Relaxed structures: F-43m InSb(100) on P21/c ZrO2(11-1)

4 cells of InSb(100) on 2 of ZrO2(11-1), with [010] along [101]; the film is strained by +4.1% and +0.3% in the plane and −2.4% along its normal. The learned potential PET-MAD placed the film on the substrate, for up to three pairs of terminations. DFT then relaxed up to 6 Å on each side of the interface, with the rest of the substrate held and the rest of the film rigid, and the same atoms of each slab alone.

The strained slab of F-43m InSb(100) alone (28 In and 28 Sb atoms), relaxed in r2SCAN+rVV10:
56
Lattice="6.7735 0 0 -0.2732 13.1328 0 0 0 33.6" pbc="T T F"
Sb 2.61 2.274 7.115
In 0.663 4.142 7.059
Sb 5.49 6.01 7.116
Sb 2.473 8.84 7.118
In 0.527 10.708 7.06
Sb 5.354 12.577 7.117
In 0.732 0.86 8.842
In 4.05 4.142 8.825
In 0.594 7.425 8.842
In 3.913 10.709 8.826
Sb 5.777 2.506 10.431
Sb 2.324 5.78 10.431
Sb 5.641 9.072 10.431
Sb 2.187 12.346 10.431
In 4.12 0.859 12.041
In 0.664 4.142 12.041
In 3.983 7.425 12.041
In 0.528 10.708 12.041
Sb 2.391 2.501 13.612
Sb 5.71 5.785 13.612
Sb 2.255 9.068 13.612
Sb 5.573 12.351 13.612
In 0.733 0.859 15.225
In 4.051 4.142 15.225
In 0.596 7.425 15.225
In 3.915 10.708 15.225
Sb 5.778 2.501 16.797
Sb 2.323 5.785 16.797
Sb 5.642 9.068 16.797
Sb 2.187 12.351 16.797
In 4.12 0.859 18.41
In 0.664 4.142 18.41
In 3.983 7.425 18.41
In 0.528 10.708 18.41
Sb 2.391 2.501 19.981
Sb 5.71 5.785 19.981
Sb 2.255 9.068 19.981
Sb 5.573 12.351 19.981
In 0.733 0.859 21.595
In 4.051 4.142 21.595
In 0.596 7.425 21.595
In 3.915 10.708 21.595
Sb 5.789 2.49 23.148
Sb 2.316 5.798 23.148
Sb 5.652 9.056 23.148
Sb 2.18 12.364 23.148
In 4.122 0.86 24.794
In 0.663 4.146 24.785
In 3.986 7.426 24.794
In 0.526 10.712 24.785
In 0.742 0.869 26.401
Sb 2.647 2.771 26.424
Sb 5.471 5.534 26.432
In 0.606 7.435 26.401
Sb 2.51 9.338 26.424
Sb 5.334 12.1 26.432

The interface (28 In, 96 O, 28 Sb and 48 Zr atoms), relaxed in r2SCAN+rVV10:
200
Lattice="6.7735 0 0 -0.2732 13.1328 0 0 0 56" pbc="T T F"
O 4.405 2.139 7.234
O 0.881 8.705 7.234
O 1.409 1.271 7.681
O 4.66 7.837 7.681
O 6.147 4.508 7.769
O 2.624 11.074 7.769
Zr 6.158 2.23 8.125
Zr 2.635 8.797 8.125
O 6.006 0.114 8.162
O 2.483 6.681 8.162
O 3.123 4.295 8.382
Zr 4.511 5.889 8.401
O 6.373 10.862 8.382
Zr 0.987 12.456 8.401
Zr 3.013 2.236 8.665
Zr 1.161 5.181 8.68
Zr 6.263 8.803 8.665
Zr 4.411 11.747 8.68
O 3.235 0.074 9.196
O 6.485 6.64 9.196
O 1.008 3.197 9.379
O 4.258 9.763 9.379
O 4.978 2.363 9.731
O 1.455 8.929 9.731
O 4.263 6.176 10.369
O 0.74 12.743 10.369
O 1.466 5.456 10.761
O 4.716 12.023 10.761
O 2.77 2.034 10.956
O 6.02 8.6 10.956
Zr 6.24 6.392 11.301
Zr 2.717 12.959 11.301
O 6.053 4.342 11.449
O 2.53 10.908 11.449
Zr 1.247 3.399 11.537
Zr 4.497 9.965 11.537
Zr 4.729 2.778 11.723
Zr 1.206 9.344 11.723
O 6.696 1.851 11.852
O 3.173 8.418 11.852
Zr 2.964 6.395 11.994
Zr 6.215 12.961 11.994
O 3.222 4.189 12.317
O 6.472 10.755 12.317
O 4.497 0.752 12.499
O 0.974 7.318 12.499
O 4.926 6.53 12.877
O 1.403 13.096 12.877
O 1.028 3.821 13.561
O 4.278 10.387 13.561
O 4.98 3.032 13.939
O 1.457 9.599 13.939
O 2.736 6.17 14.129
O 5.986 12.737 14.129
Zr 2.99 3.955 14.46
Zr 6.24 10.522 14.46
O 2.789 1.919 14.616
O 6.039 8.486 14.616
Zr 4.752 1.017 14.724
Zr 1.229 7.583 14.724
Zr 1.475 0.35 14.882
Zr 4.726 6.917 14.882
O -0.085 6.014 14.989
O 3.165 12.581 14.989
Zr 6.487 3.979 15.145
Zr 2.964 10.545 15.145
O -0.032 1.763 15.476
O 3.218 8.33 15.476
O 4.497 4.901 15.666
O 0.974 11.468 15.666
O 1.676 4.113 16.044
O 4.926 10.679 16.044
O 4.551 1.404 16.728
O 1.028 7.971 16.728
O 1.73 0.616 17.106
O 4.98 7.182 17.106
O 6.259 3.754 17.296
O 2.736 10.32 17.296
Zr 6.514 1.538 17.627
Zr 2.99 8.105 17.627
O 2.789 6.069 17.783
O 6.039 12.636 17.783
Zr 4.752 5.167 17.89
Zr 1.229 11.733 17.89
Zr 1.475 4.5 18.049
Zr 4.726 11.067 18.049
O 3.438 3.598 18.156
O -0.085 10.164 18.156
Zr 3.237 1.562 18.312
Zr 6.487 8.128 18.312
O -0.032 5.913 18.643
O 3.218 12.479 18.643
O 1.247 2.485 18.833
O 4.497 9.051 18.833
O 5.2 1.696 19.211
O 1.676 8.263 19.211
O 4.551 5.554 19.895
O 1.028 12.12 19.895
O 1.722 4.791 20.264
O 4.976 11.328 20.274
O 3.006 1.326 20.464
O 6.256 7.898 20.46
Zr 6.511 5.676 20.772
Zr 2.988 12.261 20.795
O 6.301 3.658 20.901
O 2.779 10.215 20.921
Zr 1.496 2.744 21.04
Zr 4.742 9.313 21.05
Zr 4.985 2.098 21.237
Zr 1.456 8.684 21.218
O 0.198 1.182 21.343
O 3.421 7.744 21.349
Zr 3.24 5.69 21.471
Zr 6.492 12.261 21.491
O 3.468 3.501 21.785
O -0.082 10.041 21.84
O 4.782 0.063 22.005
O 1.23 6.624 22.029
O 5.223 5.891 22.394
O 1.678 12.369 22.377
O 1.258 3.259 23.012
O 4.508 9.756 23.062
O 5.227 2.364 23.39
O 1.643 8.9 23.388
O 3.016 5.468 23.599
O 6.223 12 23.633
Zr 3.213 3.269 24.036
O 3.072 1.225 24.107
Zr 1.516 6.892 24.092
Zr 6.472 9.851 24.082
Zr 5.075 0.375 24.167
Zr 4.993 6.2 24.369
O 6.349 7.803 24.422
Zr 1.436 12.795 24.389
Zr 0.088 3.239 24.637
O 0.204 5.4 24.594
Zr 3.224 9.928 24.584
O 3.478 11.963 24.554
O 0.238 1.096 24.756
O 3.399 7.717 24.811
O 4.825 4.226 25.115
O 1.27 10.748 25.076
O 1.882 3.362 25.522
O 5.002 9.904 25.676
Sb 3.219 6.833 26.962
Sb 4.72 1.291 27.197
In 2.08 0.008 27.408
In 4.955 4.054 27.431
In 0.667 5.585 27.691
In 4.629 9.324 27.742
Sb 3.071 11.215 29.148
Sb 0.02 1.033 29.162
Sb -0.155 7.958 29.166
Sb 3.076 4.894 29.372
In 1.377 2.974 30.779
In 1.415 9.664 30.826
In 4.663 12.831 30.841
In 4.906 6.488 30.883
Sb 3.221 1.41 32.402
Sb 6.54 4.693 32.402
Sb 3.084 7.977 32.402
Sb 6.403 11.26 32.402
In 4.881 3.051 34.016
In 1.426 6.334 34.016
In 4.744 9.617 34.016
In 1.289 12.9 34.016
Sb 6.608 1.41 35.587
Sb 3.153 4.693 35.587
Sb 6.471 7.977 35.587
Sb 3.016 11.26 35.587
In 1.494 3.051 37.2
In 4.812 6.334 37.2
In 1.358 9.617 37.2
In 4.676 12.9 37.2
Sb 3.221 1.41 38.772
Sb 6.54 4.693 38.772
Sb 3.084 7.977 38.772
Sb 6.403 11.26 38.772
In 4.881 3.051 40.385
In 1.426 6.334 40.385
In 4.744 9.617 40.385
In 1.289 12.9 40.385
Sb 6.608 1.41 41.956
Sb 3.153 4.693 41.956
Sb 6.471 7.977 41.956
Sb 3.016 11.26 41.956
In 1.475 3.041 43.56
In 4.827 6.35 43.556
In 1.339 9.607 43.56
In 4.691 12.916 43.556
Sb 3.234 1.422 45.139
Sb 3.097 7.988 45.139
Sb 6.545 4.706 45.169
Sb 6.409 11.272 45.169
In 4.456 3.489 46.631
In 1.884 5.912 46.629
In 4.32 10.056 46.631
In 1.747 12.478 46.629
Sb 3.116 4.644 48.719
Sb 2.979 11.21 48.719

The strained slab of F-43m InSb(100) alone (28 In and 28 Sb atoms), relaxed in r2SCAN+rVV10:
56
Lattice="6.7735 0 0 -0.2732 13.1328 0 0 0 35.84" pbc="T T F"
Sb 3.257 2.319 6.246
Sb 2.779 5.147 6.952
In 5.261 3.114 8.1
In 0.198 5.372 8.069
In 2.237 0.483 8.192
In 3.542 8.159 8.287
Sb 3.042 11.146 9.184
Sb 6.386 7.904 9.275
Sb 6.61 1.122 9.517
Sb 3.274 4.49 9.69
In 1.301 9.632 10.96
In 1.325 2.922 11.097
In 4.831 6.415 11.125
In 4.502 12.7 11.072
Sb 3.108 1.323 12.645
Sb 6.427 4.606 12.645
Sb 2.972 7.889 12.645
Sb 6.29 11.172 12.645
In 4.768 2.963 14.258
In 1.313 6.246 14.258
In 4.632 9.53 14.258
In 1.177 12.813 14.258
Sb 6.495 1.323 15.829
Sb 3.04 4.606 15.829
Sb 6.359 7.889 15.829
Sb 2.904 11.172 15.829
In 1.382 2.963 17.443
In 4.7 6.246 17.443
In 1.245 9.53 17.443
In 4.564 12.813 17.443
Sb 3.108 1.323 19.014
Sb 6.427 4.606 19.014
Sb 2.972 7.889 19.014
Sb 6.29 11.172 19.014
In 4.768 2.963 20.627
In 1.313 6.246 20.627
In 4.632 9.53 20.627
In 1.177 12.813 20.627
Sb 6.495 1.323 22.199
Sb 3.04 4.606 22.199
Sb 6.359 7.889 22.199
Sb 2.904 11.172 22.199
In 1.363 2.953 23.802
In 4.715 6.262 23.799
In 1.226 9.52 23.802
In 4.578 12.829 23.799
Sb 3.121 1.334 25.382
Sb 6.433 4.618 25.411
Sb 2.985 7.901 25.382
Sb 6.296 11.184 25.411
In 4.344 3.402 26.873
In 1.771 5.824 26.872
In 4.207 9.968 26.873
In 1.635 12.391 26.872
Sb 3.003 4.556 28.961
Sb 2.867 11.123 28.961
